Relaxed structures from a DFT study of H at the (10-11)[1-210] symmetric tilt grain boundary in hcp Ru

They can include metastable forms and reference structures, such as a clean host or a free molecule. Learned potentials proposed many of the starting structures, and made any amorphous part.

A periodic cell (HRu140), relaxed in r2SCAN with the first 20 atoms held:
141
Lattice="6.7603 -4.8633 0 6.7603 4.8633 0 0 0 28.8611" pbc="T T T"
Ru 6.084 -2.667 0
Ru 8.788 -2.667 0
Ru 2.028 -0.428 0
Ru 4.732 -0.428 0
Ru 7.436 -0.428 0
Ru 10.14 -0.428 0
Ru 12.844 -0.428 0
Ru 4.732 2.196 0
Ru 7.436 2.196 0
Ru 10.14 2.196 0
Ru 7.436 -4.095 1.885
Ru 3.38 0.768 1.885
Ru 6.084 0.768 1.885
Ru 8.788 0.768 1.885
Ru 11.492 0.768 1.885
Ru 7.436 -4.095 26.977
Ru 3.38 0.768 26.977
Ru 6.084 0.768 26.977
Ru 8.788 0.768 26.977
Ru 11.492 0.768 26.977
Ru 4.73 -1.518 2.276
Ru 7.434 -1.518 2.276
Ru 10.138 -1.518 2.276
Ru 6.082 3.345 2.276
Ru 8.787 3.345 2.276
Ru 6.083 -3.009 3.974
Ru 8.787 -3.009 3.973
Ru 4.731 1.855 3.973
Ru 7.435 1.855 3.973
Ru 10.139 1.855 3.973
Ru 0.674 -0.392 4.295
Ru 3.379 -0.392 4.295
Ru 6.083 -0.392 4.295
Ru 8.787 -0.392 4.295
Ru 11.491 -0.392 4.295
Ru 4.73 -1.881 6.014
Ru 7.435 -1.881 6.014
Ru 10.139 -1.88 6.013
Ru 6.083 2.984 6.014
Ru 8.787 2.983 6.013
Ru 6.082 -4.123 6.36
Ru 2.026 0.74 6.359
Ru 4.73 0.741 6.36
Ru 7.433 0.741 6.36
Ru 10.137 0.74 6.359
Ru 3.378 -0.753 8.061
Ru 6.082 -0.753 8.063
Ru 8.786 -0.753 8.061
Ru 11.49 -0.753 8.063
Ru 7.435 4.111 8.063
Ru 4.73 -2.996 8.41
Ru 7.432 -2.995 8.41
Ru 3.377 1.867 8.409
Ru 6.081 1.868 8.41
Ru 8.785 1.867 8.409
Ru 2.026 0.38 10.128
Ru 4.726 0.38 10.126
Ru 7.436 0.38 10.126
Ru 10.136 0.38 10.128
Ru 12.841 0.373 10.126
Ru 3.371 -1.866 10.446
Ru 6.08 -1.865 10.43
Ru 8.79 -1.866 10.446
Ru 4.728 2.994 10.454
Ru 7.433 2.994 10.454
Ru 4.704 -3.384 12.14
Ru 7.459 -3.385 12.139
Ru 3.375 1.508 12.152
Ru 6.081 1.509 12.158
Ru 8.788 1.508 12.153
Ru 2.026 -0.784 12.549
Ru 10.134 -0.784 12.549
Ru 4.702 -0.747 12.54
Ru 7.457 -0.747 12.54
Ru 6.08 4.077 12.546
H 6.081 -2.117 12.57
Ru 3.367 -2.209 14.448
Ru 8.793 -2.209 14.448
Ru 0.675 0.409 14.437
Ru 3.373 0.413 14.437
Ru 6.08 0.418 14.439
Ru 8.786 0.413 14.437
Ru 11.484 0.408 14.437
Ru 4.726 2.655 14.434
Ru 7.434 2.655 14.434
Ru 6.08 -2.21 14.503
Ru 2.021 -0.775 16.324
Ru 4.725 -0.776 16.326
Ru 7.434 -0.776 16.326
Ru 10.137 -0.774 16.324
Ru 6.079 4.087 16.32
Ru 4.728 -3.353 16.71
Ru 7.433 -3.353 16.71
Ru 3.377 1.513 16.714
Ru 6.081 1.513 16.715
Ru 8.785 1.513 16.714
Ru 3.378 -1.866 18.412
Ru 6.08 -1.865 18.412
Ru 8.783 -1.866 18.412
Ru 4.728 2.998 18.413
Ru 7.433 2.999 18.413
Ru 2.026 0.379 18.735
Ru 4.728 0.382 18.733
Ru 7.432 0.382 18.733
Ru 10.135 0.379 18.735
Ru 12.841 0.38 18.732
Ru 4.729 -2.996 20.452
Ru 7.432 -2.996 20.452
Ru 3.377 1.868 20.452
Ru 6.08 1.868 20.453
Ru 8.784 1.868 20.453
Ru 3.377 -0.752 20.799
Ru 6.081 -0.752 20.799
Ru 8.786 -0.752 20.799
Ru 11.49 -0.752 20.798
Ru 7.433 4.111 20.798
Ru 6.082 -4.12 22.501
Ru 2.026 0.743 22.502
Ru 4.73 0.743 22.502
Ru 7.434 0.743 22.502
Ru 10.138 0.743 22.502
Ru 4.731 -1.878 22.848
Ru 7.435 -1.878 22.848
Ru 10.139 -1.877 22.848
Ru 6.083 2.986 22.848
Ru 8.787 2.986 22.848
Ru 0.675 -0.39 24.567
Ru 3.379 -0.39 24.567
Ru 6.083 -0.39 24.567
Ru 8.787 -0.39 24.567
Ru 11.491 -0.39 24.567
Ru 6.083 -3.008 24.889
Ru 8.787 -3.008 24.888
Ru 4.731 1.855 24.888
Ru 7.435 1.855 24.888
Ru 10.139 1.855 24.889
Ru 4.73 -1.519 26.586
Ru 7.435 -1.519 26.586
Ru 10.139 -1.519 26.586
Ru 6.082 3.344 26.586
Ru 8.786 3.344 26.586

A periodic cell (HRu140), relaxed in r2SCAN with the first 20 atoms held:
141
Lattice="6.7603 -4.8633 0 6.7603 4.8633 0 0 0 28.8611" pbc="T T T"
Ru 6.084 -2.667 0
Ru 8.788 -2.667 0
Ru 2.028 -0.428 0
Ru 4.732 -0.428 0
Ru 7.436 -0.428 0
Ru 10.14 -0.428 0
Ru 12.844 -0.428 0
Ru 4.732 2.196 0
Ru 7.436 2.196 0
Ru 10.14 2.196 0
Ru 7.436 -4.095 1.885
Ru 3.38 0.768 1.885
Ru 6.084 0.768 1.885
Ru 8.788 0.768 1.885
Ru 11.492 0.768 1.885
Ru 7.436 -4.095 26.977
Ru 3.38 0.768 26.977
Ru 6.084 0.768 26.977
Ru 8.788 0.768 26.977
Ru 11.492 0.768 26.977
Ru 4.73 -1.518 2.276
Ru 7.434 -1.518 2.276
Ru 10.139 -1.518 2.276
Ru 6.082 3.345 2.275
Ru 8.786 3.345 2.276
Ru 6.083 -3.008 3.974
Ru 8.787 -3.009 3.973
Ru 4.731 1.855 3.973
Ru 7.435 1.855 3.973
Ru 10.139 1.855 3.972
Ru 0.674 -0.391 4.294
Ru 3.379 -0.392 4.295
Ru 6.083 -0.392 4.295
Ru 8.787 -0.392 4.295
Ru 11.492 -0.391 4.294
Ru 4.73 -1.88 6.014
Ru 7.436 -1.88 6.014
Ru 10.14 -1.88 6.012
Ru 6.083 2.984 6.014
Ru 8.786 2.983 6.012
Ru 6.082 -4.122 6.36
Ru 2.027 0.74 6.358
Ru 4.73 0.742 6.359
Ru 7.434 0.741 6.359
Ru 10.137 0.74 6.358
Ru 3.379 -0.751 8.066
Ru 6.082 -0.753 8.055
Ru 8.786 -0.751 8.066
Ru 11.49 -0.753 8.064
Ru 7.435 4.111 8.064
Ru 4.73 -2.996 8.411
Ru 7.432 -2.996 8.411
Ru 3.374 1.871 8.406
Ru 6.081 1.87 8.405
Ru 8.789 1.871 8.407
Ru 2.027 0.378 10.133
Ru 4.702 0.392 10.111
Ru 7.459 0.392 10.111
Ru 10.135 0.378 10.133
Ru 12.841 0.372 10.133
Ru 6.081 -1.902 10.433
Ru 3.371 -1.871 10.452
Ru 8.791 -1.871 10.452
Ru 4.724 3.001 10.456
Ru 7.437 3.001 10.456
H 6.081 -0.214 11.36
Ru 4.725 -3.366 12.155
Ru 7.438 -3.366 12.155
Ru 3.369 1.509 12.159
Ru 6.082 1.548 12.183
Ru 8.794 1.509 12.159
Ru 2.025 -0.779 12.548
Ru 10.135 -0.779 12.548
Ru 6.08 4.093 12.548
Ru 4.7 -0.796 12.575
Ru 7.46 -0.797 12.575
Ru 3.375 -2.21 14.442
Ru 6.08 -2.213 14.445
Ru 8.786 -2.21 14.442
Ru 0.673 0.412 14.437
Ru 3.372 0.415 14.438
Ru 6.08 0.41 14.444
Ru 8.788 0.415 14.438
Ru 11.487 0.412 14.437
Ru 4.731 2.652 14.438
Ru 7.429 2.652 14.438
Ru 2.023 -0.78 16.325
Ru 4.728 -0.779 16.326
Ru 7.43 -0.779 16.326
Ru 10.136 -0.78 16.325
Ru 6.079 4.084 16.324
Ru 4.728 -3.356 16.713
Ru 7.434 -3.356 16.713
Ru 3.378 1.507 16.716
Ru 6.081 1.506 16.714
Ru 8.784 1.507 16.716
Ru 3.376 -1.868 18.413
Ru 6.081 -1.868 18.412
Ru 8.785 -1.868 18.413
Ru 4.729 2.996 18.413
Ru 7.432 2.997 18.413
Ru 2.025 0.378 18.734
Ru 4.729 0.378 18.735
Ru 7.432 0.378 18.735
Ru 10.136 0.378 18.734
Ru 12.841 0.378 18.733
Ru 4.729 -2.998 20.453
Ru 7.433 -2.998 20.453
Ru 3.377 1.866 20.453
Ru 6.081 1.866 20.453
Ru 8.784 1.866 20.453
Ru 3.377 -0.754 20.799
Ru 6.082 -0.754 20.799
Ru 8.786 -0.754 20.799
Ru 11.49 -0.754 20.799
Ru 7.434 4.109 20.799
Ru 6.082 -4.122 22.502
Ru 2.026 0.741 22.502
Ru 4.73 0.741 22.502
Ru 7.434 0.741 22.502
Ru 10.138 0.741 22.502
Ru 4.731 -1.879 22.848
Ru 7.435 -1.879 22.848
Ru 10.139 -1.879 22.848
Ru 6.083 2.984 22.848
Ru 8.787 2.984 22.848
Ru 0.675 -0.391 24.567
Ru 3.379 -0.391 24.567
Ru 6.083 -0.392 24.568
Ru 8.787 -0.391 24.567
Ru 11.491 -0.391 24.567
Ru 6.083 -3.009 24.889
Ru 8.787 -3.009 24.889
Ru 4.731 1.854 24.889
Ru 7.435 1.854 24.889
Ru 10.139 1.854 24.889
Ru 4.73 -1.519 26.586
Ru 7.435 -1.519 26.586
Ru 10.139 -1.519 26.586
Ru 6.082 3.344 26.586
Ru 8.787 3.344 26.586

A periodic cell (HRu140), relaxed in r2SCAN with the first 20 atoms held:
141
Lattice="6.7603 -4.8633 0 6.7603 4.8633 0 0 0 28.8611" pbc="T T T"
Ru 6.084 -2.667 0
Ru 8.788 -2.667 0
Ru 2.028 -0.428 0
Ru 4.732 -0.428 0
Ru 7.436 -0.428 0
Ru 10.14 -0.428 0
Ru 12.844 -0.428 0
Ru 4.732 2.196 0
Ru 7.436 2.196 0
Ru 10.14 2.196 0
Ru 7.436 -4.095 1.885
Ru 3.38 0.768 1.885
Ru 6.084 0.768 1.885
Ru 8.788 0.768 1.885
Ru 11.492 0.768 1.885
Ru 7.436 -4.095 26.977
Ru 3.38 0.768 26.977
Ru 6.084 0.768 26.977
Ru 8.788 0.768 26.977
Ru 11.492 0.768 26.977
Ru 4.73 -1.518 2.276
Ru 7.434 -1.518 2.276
Ru 10.139 -1.518 2.276
Ru 6.082 3.345 2.276
Ru 8.786 3.345 2.276
Ru 6.083 -3.008 3.973
Ru 8.788 -3.008 3.973
Ru 4.731 1.855 3.973
Ru 7.435 1.855 3.973
Ru 10.139 1.855 3.973
Ru 0.675 -0.391 4.295
Ru 3.379 -0.391 4.295
Ru 6.083 -0.391 4.295
Ru 8.787 -0.391 4.295
Ru 11.491 -0.391 4.295
Ru 4.731 -1.879 6.013
Ru 7.435 -1.88 6.014
Ru 10.139 -1.879 6.013
Ru 6.083 2.984 6.013
Ru 8.787 2.984 6.013
Ru 6.082 -4.122 6.36
Ru 2.026 0.741 6.36
Ru 4.73 0.742 6.359
Ru 7.434 0.741 6.36
Ru 10.138 0.742 6.359
Ru 3.378 -0.752 8.062
Ru 6.082 -0.753 8.063
Ru 8.787 -0.752 8.063
Ru 11.491 -0.752 8.063
Ru 7.434 4.112 8.064
Ru 4.728 -2.996 8.408
Ru 7.434 -2.994 8.409
Ru 3.378 1.867 8.408
Ru 6.082 1.869 8.408
Ru 8.785 1.868 8.409
Ru 2.027 0.38 10.129
Ru 4.729 0.38 10.126
Ru 7.433 0.38 10.127
Ru 10.138 0.38 10.126
Ru 12.84 0.38 10.129
Ru 3.379 -1.867 10.45
Ru 6.081 -1.867 10.449
Ru 8.785 -1.867 10.449
Ru 4.726 2.997 10.45
Ru 7.433 2.998 10.449
Ru 7.434 -3.364 12.144
Ru 6.079 1.512 12.143
Ru 8.789 1.512 12.144
Ru 4.732 -3.354 12.154
Ru 3.376 1.51 12.154
Ru 2.024 -0.777 12.542
Ru 4.72 -0.776 12.535
Ru 7.432 -0.765 12.502
Ru 10.144 -0.776 12.535
Ru 6.08 4.087 12.542
Ru 3.381 -2.212 14.431
Ru 6.04 -2.24 14.431
Ru 8.826 -2.24 14.431
H 7.432 -0.952 14.43
Ru 0.672 0.41 14.43
Ru 3.383 0.4 14.43
Ru 6.059 0.435 14.431
Ru 8.806 0.435 14.431
Ru 11.482 0.4 14.43
Ru 4.724 2.652 14.431
Ru 7.433 2.662 14.431
Ru 2.024 -0.777 16.319
Ru 4.72 -0.777 16.327
Ru 10.144 -0.776 16.326
Ru 6.08 4.087 16.319
Ru 7.432 -0.765 16.36
Ru 4.732 -3.353 16.707
Ru 7.433 -3.363 16.717
Ru 3.375 1.511 16.706
Ru 6.078 1.513 16.717
Ru 8.789 1.513 16.717
Ru 3.379 -1.866 18.411
Ru 6.081 -1.866 18.413
Ru 8.785 -1.866 18.413
Ru 4.726 2.997 18.411
Ru 7.433 2.998 18.412
Ru 2.026 0.38 18.731
Ru 4.728 0.38 18.735
Ru 7.433 0.38 18.734
Ru 10.138 0.38 18.735
Ru 12.839 0.38 18.731
Ru 4.728 -2.997 20.453
Ru 7.433 -2.995 20.452
Ru 3.378 1.866 20.453
Ru 6.081 1.867 20.453
Ru 8.785 1.867 20.453
Ru 3.378 -0.753 20.799
Ru 6.081 -0.753 20.799
Ru 8.786 -0.753 20.799
Ru 11.49 -0.753 20.799
Ru 7.434 4.111 20.798
Ru 6.082 -4.121 22.502
Ru 2.026 0.742 22.502
Ru 4.73 0.742 22.502
Ru 7.434 0.742 22.501
Ru 10.138 0.742 22.502
Ru 4.731 -1.878 22.848
Ru 7.435 -1.879 22.848
Ru 10.139 -1.878 22.848
Ru 6.083 2.985 22.848
Ru 8.787 2.985 22.848
Ru 0.675 -0.391 24.567
Ru 3.379 -0.391 24.567
Ru 6.083 -0.391 24.567
Ru 8.787 -0.391 24.567
Ru 11.491 -0.391 24.567
Ru 6.083 -3.008 24.888
Ru 8.787 -3.008 24.888
Ru 4.731 1.855 24.889
Ru 7.435 1.855 24.888
Ru 10.139 1.855 24.889
Ru 4.73 -1.519 26.586
Ru 7.435 -1.519 26.586
Ru 10.139 -1.519 26.586
Ru 6.083 3.344 26.586
Ru 8.787 3.344 26.586

A periodic cell (HRu140), relaxed in r2SCAN with the first 20 atoms held:
141
Lattice="6.7603 -4.8633 0 6.7603 4.8633 0 0 0 28.8611" pbc="T T T"
Ru 6.084 -2.667 0
Ru 8.788 -2.667 0
Ru 2.028 -0.428 0
Ru 4.732 -0.428 0
Ru 7.436 -0.428 0
Ru 10.14 -0.428 0
Ru 12.844 -0.428 0
Ru 4.732 2.196 0
Ru 7.436 2.196 0
Ru 10.14 2.196 0
Ru 7.436 -4.095 1.885
Ru 3.38 0.768 1.885
Ru 6.084 0.768 1.885
Ru 8.788 0.768 1.885
Ru 11.492 0.768 1.885
Ru 7.436 -4.095 26.977
Ru 3.38 0.768 26.977
Ru 6.084 0.768 26.977
Ru 8.788 0.768 26.977
Ru 11.492 0.768 26.977
Ru 4.73 -1.518 2.276
Ru 7.435 -1.518 2.276
Ru 10.138 -1.518 2.276
Ru 6.082 3.345 2.276
Ru 8.786 3.345 2.276
Ru 6.083 -3.008 3.972
Ru 8.787 -3.008 3.973
Ru 4.731 1.855 3.972
Ru 7.435 1.855 3.972
Ru 10.14 1.855 3.972
Ru 0.675 -0.392 4.295
Ru 3.378 -0.392 4.295
Ru 6.083 -0.391 4.294
Ru 8.787 -0.391 4.294
Ru 11.491 -0.391 4.294
Ru 4.731 -1.88 6.013
Ru 7.435 -1.879 6.013
Ru 10.139 -1.879 6.013
Ru 6.083 2.984 6.013
Ru 8.787 2.984 6.014
Ru 6.081 -4.123 6.359
Ru 2.026 0.74 6.359
Ru 4.73 0.74 6.359
Ru 7.434 0.742 6.358
Ru 10.137 0.742 6.358
Ru 3.379 -0.753 8.062
Ru 6.084 -0.754 8.059
Ru 8.786 -0.753 8.062
Ru 11.489 -0.754 8.059
Ru 7.434 4.11 8.062
Ru 4.729 -2.996 8.407
Ru 7.434 -2.995 8.407
Ru 3.377 1.868 8.407
Ru 6.081 1.867 8.407
Ru 8.785 1.867 8.41
Ru 2.025 0.378 10.122
Ru 4.73 0.38 10.128
Ru 7.433 0.378 10.129
Ru 10.137 0.378 10.129
Ru 12.841 0.38 10.128
Ru 6.074 -1.862 10.443
Ru 8.785 -1.865 10.443
Ru 4.735 3.002 10.443
Ru 3.376 -1.867 10.451
Ru 7.434 2.996 10.451
Ru 4.728 -3.36 12.15
Ru 7.402 -3.353 12.116
Ru 3.409 1.51 12.116
Ru 6.083 1.503 12.15
Ru 8.786 1.506 12.154
Ru 2.024 -0.802 12.543
Ru 4.735 -0.786 12.542
Ru 7.431 -0.769 12.543
Ru 10.137 -0.769 12.543
Ru 6.073 4.077 12.542
H 2.025 1.198 13.348
Ru 3.381 -2.211 14.431
Ru 6.07 -2.204 14.443
Ru 0.646 0.401 14.448
Ru 3.402 0.401 14.448
Ru 6.08 0.412 14.433
Ru 8.784 0.416 14.433
Ru 11.488 0.412 14.433
Ru 4.738 2.659 14.443
Ru 7.427 2.652 14.431
Ru 8.784 -2.171 14.493
Ru 2.023 -0.778 16.322
Ru 4.727 -0.779 16.326
Ru 7.427 -0.778 16.326
Ru 10.14 -0.778 16.326
Ru 6.08 4.084 16.325
Ru 4.73 -3.355 16.714
Ru 7.43 -3.355 16.72
Ru 3.38 1.509 16.719
Ru 6.08 1.508 16.714
Ru 8.785 1.511 16.715
Ru 3.378 -1.867 18.413
Ru 6.082 -1.868 18.416
Ru 8.785 -1.867 18.413
Ru 4.728 2.996 18.416
Ru 7.432 2.996 18.413
Ru 2.025 0.378 18.734
Ru 4.73 0.377 18.736
Ru 7.433 0.379 18.733
Ru 10.137 0.379 18.734
Ru 12.84 0.377 18.736
Ru 4.729 -2.997 20.453
Ru 7.433 -2.998 20.453
Ru 3.376 1.866 20.453
Ru 6.081 1.866 20.453
Ru 8.785 1.867 20.454
Ru 3.378 -0.755 20.799
Ru 6.082 -0.754 20.8
Ru 8.786 -0.753 20.8
Ru 11.49 -0.754 20.8
Ru 7.434 4.109 20.799
Ru 6.082 -4.122 22.503
Ru 2.026 0.741 22.502
Ru 4.73 0.741 22.502
Ru 7.434 0.742 22.503
Ru 10.138 0.741 22.503
Ru 4.731 -1.879 22.849
Ru 7.435 -1.879 22.849
Ru 10.139 -1.879 22.849
Ru 6.083 2.984 22.849
Ru 8.787 2.984 22.849
Ru 0.675 -0.391 24.568
Ru 3.379 -0.391 24.568
Ru 6.083 -0.391 24.568
Ru 8.787 -0.391 24.568
Ru 11.491 -0.391 24.568
Ru 6.083 -3.009 24.889
Ru 8.787 -3.009 24.889
Ru 4.731 1.855 24.889
Ru 7.435 1.855 24.889
Ru 10.139 1.855 24.889
Ru 4.73 -1.519 26.586
Ru 7.434 -1.519 26.586
Ru 10.139 -1.519 26.586
Ru 6.082 3.344 26.586
Ru 8.787 3.344 26.586

A periodic cell (HRu140), relaxed in r2SCAN with the first 20 atoms held:
141
Lattice="6.7603 -4.8633 0 6.7603 4.8633 0 0 0 28.8611" pbc="T T T"
Ru 6.084 -2.667 0
Ru 8.788 -2.667 0
Ru 2.028 -0.428 0
Ru 4.732 -0.428 0
Ru 7.436 -0.428 0
Ru 10.14 -0.428 0
Ru 12.844 -0.428 0
Ru 4.732 2.196 0
Ru 7.436 2.196 0
Ru 10.14 2.196 0
Ru 7.436 -4.095 1.885
Ru 3.38 0.768 1.885
Ru 6.084 0.768 1.885
Ru 8.788 0.768 1.885
Ru 11.492 0.768 1.885
Ru 7.436 -4.095 26.977
Ru 3.38 0.768 26.977
Ru 6.084 0.768 26.977
Ru 8.788 0.768 26.977
Ru 11.492 0.768 26.977
Ru 4.731 -1.518 2.275
Ru 7.434 -1.519 2.276
Ru 10.138 -1.518 2.275
Ru 6.082 3.345 2.275
Ru 8.786 3.345 2.275
Ru 6.083 -3.009 3.972
Ru 8.788 -3.009 3.972
Ru 4.731 1.854 3.971
Ru 7.435 1.854 3.972
Ru 10.14 1.854 3.971
Ru 0.675 -0.393 4.294
Ru 3.379 -0.393 4.294
Ru 6.083 -0.393 4.294
Ru 8.786 -0.393 4.294
Ru 11.491 -0.393 4.294
Ru 4.731 -1.882 6.011
Ru 7.435 -1.883 6.013
Ru 10.139 -1.882 6.011
Ru 6.083 2.982 6.013
Ru 8.787 2.983 6.012
Ru 6.082 -4.125 6.358
Ru 2.026 0.738 6.358
Ru 4.73 0.739 6.357
Ru 7.434 0.741 6.358
Ru 10.137 0.74 6.357
Ru 3.381 -0.755 8.058
Ru 6.081 -0.755 8.06
Ru 8.788 -0.755 8.06
Ru 11.488 -0.755 8.058
Ru 7.434 4.107 8.06
Ru 4.728 -2.999 8.405
Ru 7.433 -2.995 8.406
Ru 3.378 1.865 8.405
Ru 6.08 1.865 8.408
Ru 8.787 1.865 8.408
Ru 2.035 0.372 10.122
Ru 4.726 0.377 10.129
Ru 7.433 0.375 10.118
Ru 10.14 0.377 10.129
Ru 12.831 0.373 10.123
Ru 3.379 -1.872 10.45
Ru 6.076 -1.869 10.441
Ru 8.789 -1.869 10.441
Ru 4.726 2.991 10.45
Ru 7.433 2.991 10.45
Ru 7.434 -3.424 12.076
Ru 4.732 -3.36 12.151
Ru 3.375 1.503 12.151
Ru 6.075 1.508 12.155
Ru 8.792 1.508 12.155
Ru 2.028 -0.79 12.545
Ru 4.726 -0.778 12.545
Ru 10.138 -0.778 12.545
Ru 7.432 -0.714 12.497
Ru 6.076 4.074 12.545
H 7.432 -2.249 13.432
Ru 3.373 -2.213 14.432
Ru 0.671 0.418 14.431
Ru 3.382 0.404 14.432
Ru 6.079 0.417 14.435
Ru 8.785 0.416 14.435
Ru 11.481 0.404 14.432
Ru 4.731 2.65 14.432
Ru 7.432 2.661 14.44
Ru 6.011 -2.203 14.534
Ru 8.853 -2.203 14.533
Ru 2.02 -0.769 16.321
Ru 4.721 -0.762 16.34
Ru 7.431 -0.771 16.334
Ru 10.142 -0.762 16.34
Ru 6.082 4.094 16.321
Ru 7.433 -3.355 16.72
Ru 4.73 -3.35 16.71
Ru 3.375 1.514 16.71
Ru 6.081 1.518 16.716
Ru 8.785 1.518 16.716
Ru 3.379 -1.863 18.416
Ru 6.081 -1.864 18.417
Ru 8.784 -1.864 18.417
Ru 4.726 3 18.416
Ru 7.432 3.001 18.413
Ru 2.027 0.381 18.736
Ru 4.731 0.382 18.743
Ru 7.433 0.384 18.735
Ru 10.134 0.382 18.743
Ru 12.838 0.381 18.736
Ru 4.728 -2.994 20.455
Ru 7.433 -2.994 20.455
Ru 3.377 1.869 20.454
Ru 6.082 1.871 20.456
Ru 8.783 1.871 20.456
Ru 3.377 -0.75 20.801
Ru 11.49 -0.75 20.801
Ru 6.082 -0.749 20.802
Ru 8.785 -0.749 20.802
Ru 7.434 4.113 20.8
Ru 6.082 -4.119 22.503
Ru 2.026 0.744 22.503
Ru 4.73 0.744 22.504
Ru 7.434 0.744 22.504
Ru 10.138 0.744 22.504
Ru 4.731 -1.877 22.85
Ru 7.435 -1.876 22.85
Ru 10.139 -1.877 22.85
Ru 6.082 2.987 22.85
Ru 8.787 2.987 22.85
Ru 0.675 -0.389 24.569
Ru 3.379 -0.389 24.569
Ru 6.083 -0.39 24.568
Ru 8.787 -0.39 24.568
Ru 11.491 -0.389 24.569
Ru 6.083 -3.007 24.89
Ru 8.787 -3.008 24.89
Ru 4.731 1.856 24.89
Ru 7.435 1.856 24.89
Ru 10.139 1.856 24.89
Ru 4.73 -1.519 26.586
Ru 7.435 -1.519 26.587
Ru 10.139 -1.519 26.586
Ru 6.082 3.345 26.586
Ru 8.787 3.345 26.586

A periodic cell (HRu140), relaxed in r2SCAN with the first 20 atoms held:
141
Lattice="6.7603 -4.8633 0 6.7603 4.8633 0 0 0 28.8611" pbc="T T T"
Ru 6.084 -2.667 0
Ru 8.788 -2.667 0
Ru 2.028 -0.428 0
Ru 4.732 -0.428 0
Ru 7.436 -0.428 0
Ru 10.14 -0.428 0
Ru 12.844 -0.428 0
Ru 4.732 2.196 0
Ru 7.436 2.196 0
Ru 10.14 2.196 0
Ru 7.436 -4.095 1.885
Ru 3.38 0.768 1.885
Ru 6.084 0.768 1.885
Ru 8.788 0.768 1.885
Ru 11.492 0.768 1.885
Ru 7.436 -4.095 26.977
Ru 3.38 0.768 26.977
Ru 6.084 0.768 26.977
Ru 8.788 0.768 26.977
Ru 11.492 0.768 26.977
Ru 4.73 -1.518 2.275
Ru 7.434 -1.518 2.276
Ru 10.138 -1.518 2.275
Ru 6.083 3.346 2.274
Ru 8.786 3.346 2.274
Ru 6.083 -3.008 3.972
Ru 8.787 -3.008 3.972
Ru 4.731 1.856 3.97
Ru 7.435 1.857 3.971
Ru 10.139 1.856 3.971
Ru 0.674 -0.388 4.293
Ru 3.379 -0.39 4.293
Ru 6.083 -0.392 4.294
Ru 8.786 -0.392 4.294
Ru 11.491 -0.39 4.293
Ru 4.73 -1.879 6.011
Ru 7.435 -1.877 6.013
Ru 10.139 -1.879 6.011
Ru 6.083 2.985 6.01
Ru 8.787 2.985 6.01
Ru 6.081 -4.122 6.359
Ru 2.026 0.741 6.359
Ru 4.731 0.742 6.353
Ru 7.433 0.743 6.357
Ru 10.136 0.742 6.353
Ru 3.382 -0.75 8.063
Ru 6.078 -0.747 8.056
Ru 8.79 -0.748 8.056
Ru 11.486 -0.75 8.063
Ru 7.434 4.114 8.064
Ru 4.732 -2.996 8.402
Ru 7.433 -2.995 8.414
Ru 3.375 1.868 8.402
Ru 6.074 1.875 8.4
Ru 8.793 1.875 8.4
Ru 2.028 0.367 10.132
Ru 4.725 0.383 10.131
Ru 10.141 0.383 10.131
Ru 12.838 0.367 10.133
Ru 7.433 0.455 10.09
Ru 6.002 -1.915 10.43
Ru 8.864 -1.914 10.43
Ru 3.373 -1.865 10.46
Ru 4.732 2.998 10.46
Ru 7.432 3.008 10.46
H 7.433 -1.061 10.951
Ru 4.719 -3.368 12.167
Ru 7.434 -3.362 12.157
Ru 3.387 1.495 12.167
Ru 6.083 1.509 12.162
Ru 8.783 1.509 12.162
Ru 2.024 -0.778 12.55
Ru 4.73 -0.784 12.55
Ru 10.134 -0.784 12.55
Ru 6.08 4.086 12.55
Ru 7.432 -0.78 12.661
Ru 3.379 -2.21 14.444
Ru 0.672 0.412 14.438
Ru 3.375 0.411 14.442
Ru 6.065 0.419 14.448
Ru 8.798 0.418 14.448
Ru 11.489 0.411 14.442
Ru 4.725 2.654 14.444
Ru 7.432 2.654 14.437
Ru 6.074 -2.213 14.459
Ru 8.79 -2.213 14.459
Ru 2.021 -0.78 16.328
Ru 4.725 -0.782 16.331
Ru 7.431 -0.773 16.333
Ru 10.138 -0.782 16.331
Ru 6.081 4.083 16.328
Ru 4.727 -3.358 16.72
Ru 7.433 -3.355 16.716
Ru 3.378 1.505 16.72
Ru 6.08 1.507 16.722
Ru 8.786 1.507 16.722
Ru 3.376 -1.867 18.417
Ru 6.081 -1.868 18.415
Ru 8.784 -1.868 18.415
Ru 4.729 2.996 18.417
Ru 7.432 3 18.418
Ru 2.024 0.378 18.737
Ru 4.729 0.378 18.739
Ru 7.432 0.38 18.739
Ru 10.136 0.378 18.739
Ru 12.84 0.378 18.737
Ru 4.728 -2.997 20.456
Ru 7.433 -2.997 20.455
Ru 3.377 1.866 20.456
Ru 6.081 1.867 20.457
Ru 8.784 1.867 20.457
Ru 3.377 -0.754 20.803
Ru 6.082 -0.754 20.802
Ru 8.785 -0.754 20.802
Ru 11.49 -0.754 20.803
Ru 7.433 4.11 20.803
Ru 6.082 -4.122 22.504
Ru 2.026 0.742 22.504
Ru 4.73 0.742 22.504
Ru 7.434 0.742 22.505
Ru 10.138 0.742 22.504
Ru 4.731 -1.879 22.851
Ru 7.435 -1.879 22.851
Ru 10.139 -1.879 22.851
Ru 6.083 2.985 22.851
Ru 8.787 2.984 22.851
Ru 0.675 -0.391 24.569
Ru 3.379 -0.391 24.569
Ru 6.083 -0.391 24.569
Ru 8.787 -0.391 24.569
Ru 11.491 -0.391 24.569
Ru 6.083 -3.009 24.89
Ru 8.787 -3.009 24.89
Ru 4.731 1.855 24.89
Ru 7.435 1.855 24.89
Ru 10.139 1.855 24.89
Ru 4.73 -1.519 26.587
Ru 7.434 -1.519 26.587
Ru 10.139 -1.519 26.587
Ru 6.082 3.344 26.587
Ru 8.786 3.344 26.587
